Relaxed structures: Li2Cd2PSb

In Li2Cd2PSb, every Li atom was replaced by Na or Cu. Each began in the structure of Li2Cd2PSb, and the atoms and the lattice relaxed within its symmetry.

Li2Cd2PSb (R3m), relaxed in PBEsol (VASP):
{"group": "R3m", "cell": {"a": 4.486, "c": 21.978}, "sites": [["Cd", "3a", 0, 0, 0.2361], ["Cd", "3a", 0, 0, 0.748], ["Li", "3a", 0, 0, 0.4873], ["Li", "3a", 0, 0, 0], ["P", "3a", 0, 0, 0.1174], ["Sb", "3a", 0, 0, 0.618]]}

Li2Cd2PSb (R3m), relaxed in BEEF-vdW (VASP):
{"group": "R3m", "cell": {"a": 4.586, "c": 22.434}, "sites": [["Cd", "3a", 0, 0, 0.2362], ["Cd", "3a", 0, 0, 0.7481], ["Li", "3a", 0, 0, 0.0003], ["Li", "3a", 0, 0, 0.4869], ["P", "3a", 0, 0, 0.1173], ["Sb", "3a", 0, 0, 0.618]]}

Na2Cd2PSb (R3m), relaxed in r2SCAN (GPAW):
{"group": "R3m", "cell": {"a": 4.723, "c": 23.015}, "sites": [["Cd", "3a", 0, 0, 0.2377], ["Cd", "3a", 0, 0, 0.7469], ["Na", "3a", 0, 0, 0.4862], ["Na", "3a", 0, 0, 0.9997], ["P", "3a", 0, 0, 0.1197], ["Sb", "3a", 0, 0, 0.6166]]}
